Relaxed point defects in Zr6O11 (Pmm2)

Each is one defect in a periodic cell, named by the atoms that it adds and removes. Nearby atoms may have rearranged, and its site needn't be the most stable one. Unless it was free, the lattice is the bulk crystal's, which may come from another functional.

O in place of one Zr atom (O89Zr47, charge -2), loosely relaxed in r2SCAN:
136
Lattice="7.174 -7.2078 0 -7.174 -7.2078 0 0 0 -15.6119" pbc="T T T"
Zr -3.542 -10.768 -15.559
Zr 0.084 -7.207 -15.601
Zr 7.169 -7.208 -15.567
Zr -3.542 -3.645 -15.559
O -0.057 -12.552 -14.599
O -3.755 -8.952 -14.55
O -0.028 -8.992 -14.605
O 3.603 -8.98 -14.616
O -3.756 -5.462 -14.55
O -0.029 -5.422 -14.605
O 3.605 -5.434 -14.618
O -0.056 -1.864 -14.599
O 5.426 -7.207 -14.231
O 1.763 -10.76 -14.059
O 1.763 -3.655 -14.062
O -1.915 -10.759 -13.953
O 1.805 -7.206 -14.047
O -1.918 -3.655 -13.951
O -1.885 -7.207 -13.945
O -5.838 -7.207 -13.484
Zr 5.343 -8.95 -13.074
Zr 5.343 -5.464 -13.075
Zr 1.673 -12.47 -12.986
Zr 1.813 -8.973 -13.014
Zr 1.813 -5.439 -13.014
Zr 1.671 -1.945 -12.99
Zr -1.846 -8.994 -12.916
Zr -1.844 -5.42 -12.916
O 3.6 -9.546 -12.074
O 3.6 -4.864 -12.078
O -0.148 -12.172 -12.007
O 0.035 -8.786 -12.026
O 0.035 -5.625 -12.024
O -0.147 -2.244 -12.007
O -3.76 -8.785 -11.906
O -3.756 -5.628 -11.905
O 4.96 -7.207 -11.802
Zr -3.63 -10.74 -10.444
Zr 0.005 -7.21 -10.437
Zr -3.63 -3.679 -10.444
Zr 0 -10.901 -10.343
Zr -3.312 -7.211 -10.315
Zr 3.598 -7.211 -10.297
Zr -0.002 -3.52 -10.344
O 3.549 -9.047 -9.466
O 3.551 -5.373 -9.47
O 0.076 -9.039 -9.384
O 0.075 -5.381 -9.383
O -3.509 -8.975 -9.312
O -3.511 -5.445 -9.313
O 0.007 -12.556 -9.221
O 0.007 -1.867 -9.221
O -1.832 -10.826 -8.877
O 1.871 -10.848 -8.899
O -5.231 -7.21 -8.923
O -1.7 -7.21 -8.923
O 1.835 -7.21 -8.897
O -1.835 -3.595 -8.877
O 1.875 -3.573 -8.901
O 5.186 -7.211 -8.815
Zr -1.676 -12.652 -7.876
Zr 1.825 -9.032 -7.874
Zr -5.409 -8.94 -7.92
Zr -5.408 -5.482 -7.919
Zr 1.825 -5.388 -7.875
Zr -1.676 -1.77 -7.877
Zr -1.795 -9.064 -7.835
Zr -1.794 -5.355 -7.834
O -3.58 -9.059 -6.763
O 0.021 -8.967 -6.802
O 3.639 -9.019 -6.824
O 0.022 -5.454 -6.802
O -3.58 -5.363 -6.763
O 3.638 -5.402 -6.826
O 0.05 -12.64 -6.687
O 0.049 -1.781 -6.688
O -1.736 -10.792 -6.271
O 1.806 -10.741 -6.266
O -5.337 -7.212 -6.259
O -1.8 -7.21 -6.28
O 1.835 -7.212 -6.296
O 5.446 -7.21 -6.265
O 1.806 -3.678 -6.268
O -1.736 -3.63 -6.271
Zr -3.564 -10.812 -5.281
Zr 0.03 -7.21 -5.289
Zr 3.629 -7.21 -5.297
Zr -3.564 -3.609 -5.28
Zr 0.043 -10.826 -5.228
Zr -7.134 -7.21 -5.209
Zr -3.556 -7.209 -5.223
Zr 0.043 -3.596 -5.228
O -3.541 -9.016 -4.175
O 0.036 -9.01 -4.203
O 3.627 -9.004 -4.216
O -3.54 -5.404 -4.174
O 0.037 -5.411 -4.202
O 3.628 -5.417 -4.217
O 0.06 -12.609 -4.137
O 0.061 -1.812 -4.137
O 1.851 -10.818 -3.651
O 1.828 -7.21 -3.68
O 5.441 -7.211 -3.684
O 1.852 -3.602 -3.653
O -1.748 -10.82 -3.644
O -5.33 -7.21 -3.564
O -1.748 -7.21 -3.649
O -1.748 -3.599 -3.643
Zr 1.856 -9.004 -2.661
Zr 1.857 -5.417 -2.662
Zr -1.733 -12.63 -2.638
Zr -5.329 -9.038 -2.588
Zr -1.739 -9.022 -2.642
Zr -5.33 -5.383 -2.587
Zr -1.739 -5.399 -2.641
Zr -1.734 -1.791 -2.636
O 0.045 -12.613 -1.563
O 0.063 -9.054 -1.605
O -3.517 -8.968 -1.555
O 3.633 -8.991 -1.605
O -3.518 -5.448 -1.555
O 0.064 -5.361 -1.605
O 3.634 -5.427 -1.606
O 0.046 -1.806 -1.565
O 1.822 -7.208 -1.068
O 5.439 -7.209 -1.127
O -1.773 -10.801 -1.006
O 1.857 -10.837 -1.039
O -1.695 -7.207 -1.031
O -1.773 -3.615 -1.005
O 1.858 -3.579 -1.04
O -5.337 -7.207 -0.838
Zr 3.661 -7.207 -0.084
Zr 0.054 -10.771 -0.03
Zr -3.457 -7.207 -0.007
Zr 0.056 -3.643 -0.031

O in place of one Zr atom (O89Zr47, charge -4), loosely relaxed in r2SCAN:
136
Lattice="7.174 -7.2078 0 -7.174 -7.2078 0 0 0 -15.6119" pbc="T T T"
Zr 3.592 -7.071 -15.592
Zr -3.568 -10.626 -15.501
Zr 0.039 -6.941 -15.508
Zr -0.022 -14.313 -15.353
Zr 3.571 -10.723 -15.444
O 0.333 -8.825 -14.82
O -0.46 -5.178 -14.655
O -0.155 -1.845 -14.684
O 3.534 -8.827 -14.558
O -3.781 -5.468 -14.554
O 3.777 -5.247 -14.591
O -0.065 -12.426 -14.535
O -3.807 -8.848 -14.494
O 1.678 -3.713 -14.273
O -1.632 -10.435 -14.15
O -1.83 -7.233 -14.069
O 1.789 -10.687 -13.992
O 1.784 -6.888 -14.045
O 5.427 -7.067 -13.831
O -2.367 -3.562 -13.673
O -5.921 -7.2 -13.458
Zr -1.801 -12.216 -13.078
Zr 1.706 -8.77 -13.103
Zr 1.666 -12.448 -13.002
Zr 5.324 -8.924 -12.954
Zr -1.871 -5.399 -12.967
Zr 1.704 -2.026 -13.042
Zr -2.135 -8.899 -12.787
Zr 2.045 -5.255 -12.726
O -0.108 -2.523 -12.269
O -0.109 -8.689 -12.154
O 0.022 -5.386 -12.036
O -0.093 -12.171 -11.934
O 3.47 -8.974 -11.916
O 3.88 -5.809 -11.86
O -3.815 -5.574 -11.855
O -3.927 -8.483 -11.772
O 5.648 -7.888 -11.045
Zr 3.43 -10.816 -10.575
Zr 0.178 -7.164 -10.573
Zr -0.105 -3.691 -10.565
Zr 3.389 -3.515 -10.601
Zr -0.06 -10.962 -10.268
Zr 3.544 -7.224 -10.332
Zr -3.392 -7.079 -10.246
O -0.995 -1.648 -10.065
O 3.492 -9.157 -9.353
O 0.066 -8.937 -9.441
O -3.537 -9.038 -9.302
O -0.051 -5.493 -9.305
O -3.456 -5.213 -9.306
O 3.613 -5.122 -9.257
O -0.096 -12.658 -9.195
O 1.493 -3.3 -9.055
O 1.698 -10.872 -8.927
O -5.172 -7.159 -8.931
O -1.866 -7.162 -8.867
O 1.893 -7.182 -8.929
O -1.665 -10.755 -8.849
O 4.866 -7.125 -8.697
O -1.415 -3.553 -8.745
Zr 1.786 -5.196 -8.182
Zr 5.36 -8.929 -7.964
Zr -1.78 -12.587 -7.861
Zr -1.739 -8.966 -7.936
Zr 1.809 -9.036 -7.884
Zr -5.409 -5.442 -7.881
Zr -5.177 -8.898 -7.808
Zr -1.685 -5.318 -7.796
O 0.043 -1.454 -7.189
O -0.041 -9.141 -6.823
O 3.652 -9.135 -6.785
O -3.562 -5.381 -6.785
O 0.074 -12.704 -6.679
O -3.42 -9.02 -6.712
O 3.405 -5.479 -6.727
O 0.18 -5.44 -6.733
O 1.815 -3.46 -6.416
O 1.807 -10.824 -6.291
O 1.808 -7.548 -6.263
O -1.705 -7.163 -6.287
O -1.79 -11.052 -6.243
O -5.248 -7.257 -6.217
O 5.372 -7.2 -6.202
O -1.674 -3.662 -6.186
Zr 0.05 -7.377 -5.277
Zr 3.566 -7.339 -5.283
Zr 3.561 -3.809 -5.322
Zr -3.569 -3.697 -5.305
Zr 0.025 -0.078 -5.309
Zr 0.014 -10.986 -5.238
Zr -3.471 -7.288 -5.18
Zr 0.101 -3.827 -5.205
O 0.397 -1.889 -4.463
O 0.096 -9.159 -4.25
O -3.522 -9.186 -4.176
O 0.059 -5.611 -4.153
O 3.706 -5.573 -4.176
O -3.255 -5.437 -4.235
O 0.124 -12.75 -4.11
O 3.711 -9.139 -4.145
O 1.88 -3.828 -3.781
O -1.687 -10.964 -3.657
O 1.933 -10.986 -3.66
O -1.737 -7.379 -3.68
O 1.888 -7.354 -3.665
O 5.606 -7.386 -3.589
O -5.101 -7.245 -3.498
O -1.47 -3.64 -3.524
Zr 1.891 -1.983 -2.779
Zr 1.844 -9.191 -2.673
Zr -1.712 -5.546 -2.686
Zr -1.785 -9.179 -2.637
Zr 1.895 -5.583 -2.618
Zr 5.459 -5.566 -2.645
Zr -1.83 -1.907 -2.481
Zr -5.395 -5.51 -2.446
O 0.125 -1.953 -1.751
O 0.05 -9.26 -1.731
O 3.683 -5.623 -1.624
O -3.471 -5.524 -1.601
O 0.088 -5.297 -1.578
O -0.033 -12.623 -1.5
O 3.53 -9.006 -1.522
O -3.551 -8.87 -1.543
O 2.01 -3.622 -1.208
O -1.864 -10.784 -1.056
O -1.609 -7.224 -1.111
O 1.861 -10.931 -1.017
O 1.77 -7.13 -1.033
O 5.443 -7.348 -0.915
O -1.831 -3.481 -0.862
O -5.396 -7.059 -0.725
Zr 0.154 -3.543 -0.181
Zr -3.417 -7.133 -0.082
Zr 0 -10.64 -0.04

O in place of one Zr atom (O89Zr47, charge +1, atomic moments summing to 0.6 μB), loosely relaxed in r2SCAN:
136
Lattice="7.174 -7.2078 0 -7.174 -7.2078 0 0 0 -15.6119" pbc="T T T"
Zr -3.533 -10.843 -15.608
Zr -3.524 -7.215 -15.595
O 0.014 -12.537 -14.592
O -3.701 -9.033 -14.567
O -0.082 -8.931 -14.564
O 3.7 -8.936 -14.555
O -0.089 -5.486 -14.568
O -3.683 -5.383 -14.583
O -0.013 -1.859 -14.592
O 3.674 -5.462 -14.548
O 1.819 -7.211 -14.2
O 1.791 -10.704 -14.088
O 5.572 -7.191 -14.122
O 1.751 -3.698 -14.082
O -1.87 -10.782 -13.894
O -5.535 -7.206 -13.86
O -1.865 -3.622 -13.918
O -2.072 -7.202 -13.783
Zr 1.76 -12.519 -13.204
Zr 1.732 -1.888 -13.188
Zr 1.797 -8.889 -13.086
Zr 1.766 -5.524 -13.098
Zr 5.382 -8.978 -13.007
Zr -1.797 -12.598 -12.938
Zr -1.839 -9.004 -12.896
Zr -1.831 -5.399 -12.926
O 0.178 -12.075 -11.989
O 3.399 -9.609 -12.005
O 3.35 -4.792 -12.014
O 0.129 -2.311 -11.98
O 0.105 -8.922 -11.94
O 0.081 -5.473 -11.936
O -3.885 -8.931 -11.82
O 4.939 -7.24 -11.759
O -3.842 -5.419 -11.836
Zr -3.416 -10.768 -10.357
Zr 0.019 -7.239 -10.4
Zr -0.23 -10.908 -10.282
Zr -3.376 -7.248 -10.251
Zr 3.593 -7.205 -10.273
Zr -3.464 -3.673 -10.323
Zr -0.177 -3.531 -10.239
O 3.552 -9.036 -9.407
O 3.519 -5.394 -9.39
O 0.031 -9.066 -9.325
O -3.467 -5.468 -9.278
O 0.012 -5.384 -9.345
O -0.05 -12.546 -9.156
O -3.5 -8.983 -9.236
O -0.059 -1.87 -9.165
O 1.863 -10.88 -9.107
O 1.832 -3.557 -9.125
O -5.249 -7.215 -8.971
O -1.864 -10.823 -8.904
O -1.707 -7.226 -8.929
O 1.77 -7.223 -8.936
O -1.857 -3.6 -8.936
O 5.165 -7.208 -8.799
Zr 1.81 -9.075 -7.894
Zr -5.444 -5.475 -7.939
Zr 1.825 -5.369 -7.89
Zr 1.746 -1.758 -7.947
Zr -1.7 -12.69 -7.804
Zr -1.795 -5.422 -7.76
Zr -1.706 -1.728 -7.799
Zr -1.792 -9.018 -7.749
O 3.603 -9.058 -6.802
O 0.036 -8.95 -6.771
O 0.027 -5.464 -6.784
O -3.592 -5.364 -6.756
O 3.613 -5.359 -6.795
O 0.037 -12.675 -6.664
O -3.593 -9.056 -6.736
O 0.04 -1.754 -6.67
O 1.781 -10.789 -6.371
O 1.784 -3.64 -6.378
O -1.732 -10.78 -6.289
O -5.343 -7.21 -6.309
O -1.801 -7.209 -6.297
O 1.845 -7.195 -6.336
O 5.41 -7.218 -6.269
O -1.737 -3.635 -6.305
Zr -3.585 -10.801 -5.285
Zr 0.063 -7.209 -5.261
Zr 3.592 -7.211 -5.27
Zr -3.584 -3.622 -5.29
Zr 0.045 -10.823 -5.227
Zr -7.124 -7.214 -5.203
Zr -3.592 -7.214 -5.232
Zr 0.041 -3.598 -5.241
O -3.531 -8.997 -4.165
O 0.058 -9.026 -4.19
O 3.618 -9.005 -4.204
O -3.538 -5.423 -4.177
O 0.064 -5.391 -4.196
O 3.621 -5.42 -4.199
O 0.044 -12.596 -4.13
O 0.045 -1.831 -4.132
O -1.766 -10.811 -3.653
O 1.867 -10.829 -3.702
O 1.819 -7.211 -3.72
O 5.449 -7.213 -3.681
O -1.768 -3.611 -3.666
O 1.874 -3.591 -3.704
O -5.359 -7.213 -3.635
O -1.713 -7.208 -3.636
Zr -1.725 -12.623 -2.656
Zr 1.868 -9.017 -2.682
Zr 1.867 -5.404 -2.683
Zr -1.724 -1.804 -2.655
Zr -5.335 -9.024 -2.603
Zr -1.767 -9.018 -2.64
Zr -5.338 -5.4 -2.604
Zr -1.766 -5.4 -2.644
O 0.038 -12.62 -1.554
O 3.649 -9.053 -1.578
O -3.54 -9.007 -1.554
O 0.065 -8.977 -1.589
O -3.54 -5.4 -1.565
O 0.065 -5.433 -1.592
O 3.651 -5.364 -1.573
O 0.042 -1.8 -1.554
O 1.83 -10.799 -1.063
O 1.9 -7.205 -1.142
O 5.422 -7.209 -1.121
O 1.834 -3.615 -1.059
O -1.745 -10.771 -0.993
O -5.332 -7.202 -0.957
O -1.758 -7.205 -0.97
O -1.743 -3.638 -1.009
Zr 0.116 -7.213 -0.132
Zr 3.688 -7.192 -0.067
Zr 0.053 -10.736 -0.013
Zr 7.158 -7.191 -0.011
Zr 0.051 -3.668 -0.021
Zr -3.533 -3.567 -0.01

O in place of one Zr atom (O89Zr47, charge +3, atomic moments summing to 0.5 μB), loosely relaxed in r2SCAN:
136
Lattice="7.174 -7.2078 0 -7.174 -7.2078 0 0 0 -15.6119" pbc="T T T"
Zr -3.548 -10.789 -15.594
Zr 3.674 -7.206 -15.602
Zr 0.033 -0.037 -15.578
O -0.079 -1.891 -14.678
O -0.082 -12.556 -14.573
O 3.716 -9.039 -14.582
O 0.223 -5.462 -14.594
O -0.034 -8.977 -14.528
O -3.668 -8.923 -14.548
O -3.72 -5.455 -14.496
O 3.699 -5.416 -14.528
O 1.728 -10.778 -14.122
O 1.896 -3.66 -14.104
O 1.94 -7.255 -14.021
O -1.813 -7.155 -13.965
O -1.798 -3.773 -14.022
O 5.43 -7.23 -13.885
O -1.966 -10.723 -13.832
O -5.746 -7.231 -13.71
Zr 1.705 -12.568 -13.145
Zr -1.727 -12.55 -13.079
Zr 1.764 -8.983 -13.075
Zr -1.794 -1.922 -13.08
Zr 1.799 -1.948 -13.088
Zr -1.792 -8.885 -12.95
Zr 1.834 -5.437 -13.022
Zr -2.024 -5.435 -12.872
O 0.05 -2.381 -12.193
O 3.369 -9.84 -12.09
O -0.023 -5.498 -11.993
O 0.061 -12.078 -11.931
O 0.062 -8.918 -11.898
O -3.749 -8.801 -11.821
O -3.904 -5.649 -11.804
O 3.83 -5.472 -11.769
O 5.206 -7.959 -11.253
Zr -0.063 -3.752 -10.617
Zr 0.007 -7.204 -10.394
Zr 3.35 -3.474 -10.387
Zr -3.301 -3.523 -10.301
O -1.588 -1.879 -10.348
Zr -3.368 -7.164 -10.222
Zr 3.444 -6.978 -10.205
Zr -0.166 -10.962 -10.14
O 1.491 -2.938 -9.441
O -0.076 -9.069 -9.293
O 3.398 -8.969 -9.346
O 0.114 -5.382 -9.314
O 3.019 -5.151 -9.328
O 1.789 -10.871 -9.167
O -3.4 -8.999 -9.244
O -3.448 -5.325 -9.241
O -0.012 -12.616 -9.063
O -1.894 -10.948 -8.995
O -5.173 -7.179 -8.989
O 1.729 -7.256 -8.888
O -1.72 -7.161 -8.896
O -1.653 -3.536 -8.889
O 4.951 -6.978 -8.777
Zr 1.811 -9.112 -7.886
Zr 5.275 -8.825 -7.945
Zr -5.361 -5.453 -7.919
Zr -1.744 -9.015 -7.765
Zr -5.265 -8.891 -7.845
Zr -1.781 -5.316 -7.795
Zr -1.629 -12.598 -7.651
Zr 1.745 -5.513 -7.687
O -0.01 -1.581 -7.259
O 3.586 -8.937 -6.781
O -3.542 -9.094 -6.713
O 0.064 -9.011 -6.726
O -3.529 -5.416 -6.712
O -0.054 -5.441 -6.681
O 3.602 -5.363 -6.741
O 0.136 -12.62 -6.594
O 1.865 -10.792 -6.392
O 1.746 -3.589 -6.447
O -1.708 -10.823 -6.286
O -1.776 -7.312 -6.288
O -5.301 -7.247 -6.292
O 1.809 -7.131 -6.279
O -1.75 -3.538 -6.306
O 5.439 -7.163 -6.239
Zr -3.542 -3.636 -5.255
Zr 3.577 -3.623 -5.286
Zr 0.101 -10.834 -5.182
Zr 0.004 -7.268 -5.212
Zr -7.099 -7.17 -5.213
Zr -3.536 -7.22 -5.181
Zr 3.626 -7.211 -5.215
Zr 0.007 -3.704 -5.225
O 0.096 -1.83 -4.364
O -3.529 -9.054 -4.159
O 3.659 -9.035 -4.188
O 3.66 -5.41 -4.155
O 0.081 -12.634 -4.093
O 0.076 -9.027 -4.139
O 0.056 -5.456 -4.146
O -3.501 -5.407 -4.141
O 1.862 -10.837 -3.714
O -1.738 -7.239 -3.658
O 1.892 -7.23 -3.659
O -1.684 -3.623 -3.673
O 1.847 -3.647 -3.748
O -1.698 -10.831 -3.634
O -5.296 -7.219 -3.616
O 5.454 -7.219 -3.64
Zr -5.298 -9.073 -2.677
Zr -1.726 -12.633 -2.607
Zr -1.721 -9.05 -2.609
Zr 1.908 -9.036 -2.645
Zr -5.32 -5.416 -2.583
Zr -1.706 -5.424 -2.635
Zr 1.9 -5.432 -2.64
Zr -1.722 -1.82 -2.65
O 0.081 -1.721 -1.675
O 0.112 -9.052 -1.556
O 3.691 -9.034 -1.568
O -3.541 -8.93 -1.56
O 0.098 -5.422 -1.57
O 0.053 -12.525 -1.539
O -3.477 -5.435 -1.527
O 3.652 -5.374 -1.527
O 1.916 -10.83 -1.095
O -1.702 -3.629 -1.052
O 1.862 -3.562 -1.101
O -1.756 -10.721 -0.957
O -1.67 -7.225 -1.037
O 1.897 -7.234 -1.044
O 5.443 -7.168 -1
O -5.336 -7.097 -0.89
Zr 0.127 -10.766 -0.087
Zr -3.456 -7.205 -0.067
Zr 0.119 -7.212 -0.026
Zr 0.091 -3.711 -0.042
Zr -3.477 -3.636 -0.019
